Relaxed surfaces of PW18Ta4As (P4mm)

Miller indices refer to the conventional cell with roughly a = 3.2 Å, c = 37.4 Å. A slab's termination, or an adsorbate's site, needn't be the most stable one. Unless it was free, the lattice is the bulk crystal's, which may come from another functional.

A (001) slab (1 As, 1 P, 4 Ta and 18 W atoms), relaxed in PBEsol with the first 18 atoms held:
24
Lattice="3.1809 0 0 0 3.1809 0 0 0 50.6418" pbc="T T F"
W 0 0 11.707
Ta 1.59 1.59 13.335
W 0 0 14.968
W 1.59 1.59 16.508
W 0 0 18.104
W 1.59 1.59 19.64
Ta 0 0 21.277
W 1.59 1.59 22.909
W 0 0 24.45
W 1.59 1.59 26.046
W 0 0 27.586
Ta 1.59 1.59 29.219
W 0 0 30.855
W 1.59 1.59 32.392
W 0 0 33.987
W 1.59 1.59 35.529
Ta 0 0 37.162
W 1.59 1.59 38.784
P 1.59 1.59 7.495
W 0 0 8.553
W 1.59 1.59 10.194
W 0 0 40.325
W 1.59 1.59 41.887
As 0 0 43.228
